Relaxed point defects in Mg2MoWN4 (Pmmn)

Each is one defect in a periodic cell, named by the atoms that it adds and removes. Nearby atoms may have rearranged, and its site needn't be the most stable one. Unless it was free, the lattice is the bulk crystal's, which may come from another functional.

One interstitial H atom (HMg16Mo8N32W8, net moment 1 μB), relaxed in r2SCAN with the lattice free:
65
Lattice="-5.8424 -10.5584 0 0 -10.5584 5.0484 0 21.1168 0" pbc="T T T"
N -3.668 -6.6 0.437
Mo -3.648 -2.634 0.405
N -3.628 1.333 0.437
N -0.727 1.35 0.431
N -0.727 3.941 0.431
N -3.628 3.958 0.437
Mo -3.648 7.925 0.405
Mo -0.727 7.925 0.406
N -3.668 11.891 0.437
N -0.727 11.889 0.448
N -0.727 14.519 0.448
Mo -0.727 18.483 0.406
Mg -5.107 -10.581 1.256
Mg -2.183 -5.254 1.254
Mg -5.107 -5.245 1.256
Mg -5.113 -0.014 1.254
Mg -2.189 -0.022 1.256
Mg -5.113 5.305 1.254
Mg -2.189 5.313 1.256
Mg -2.183 10.545 1.254
W -3.645 -7.913 2.086
N -3.645 -3.923 2.112
N -0.727 -3.921 2.114
N -3.651 -1.345 2.112
N -0.727 -1.342 2.114
W -3.651 2.646 2.086
W -0.727 2.646 2.064
N -3.651 6.636 2.112
N -0.727 6.633 2.114
N -3.645 9.214 2.112
N -0.727 9.212 2.114
W -0.727 13.204 2.087
W -5.109 -13.191 2.95
N -5.088 -9.218 2.904
N -2.182 -9.202 2.924
N -5.088 -6.608 2.904
N -2.182 -6.624 2.924
W -5.109 -2.635 2.95
W -2.187 -2.632 2.95
N -2.208 1.341 2.904
N -5.114 1.357 2.924
N -5.114 3.934 2.924
N -2.208 3.95 2.904
W -2.187 7.923 2.95
Mg -3.643 -10.545 3.778
Mg -3.643 -5.281 3.778
Mg -0.727 -5.285 3.78
Mg -3.653 0.014 3.778
Mg -0.727 0.026 3.789
H -0.727 2.646 3.847
Mg -3.653 5.277 3.778
Mg -0.727 5.265 3.789
Mg -0.727 10.576 3.78
Mo -5.117 -18.471 4.633
N -5.11 -14.488 4.607
N -5.108 -11.897 4.607
N -2.186 -11.896 4.607
Mo -5.019 -7.913 4.65
Mo -2.179 -7.913 4.633
N -5.108 -3.929 4.607
N -2.186 -3.93 4.607
N -5.11 -1.338 4.607
N -2.188 -1.338 4.607
Mo -2.277 2.646 4.65
N -2.188 6.629 4.607
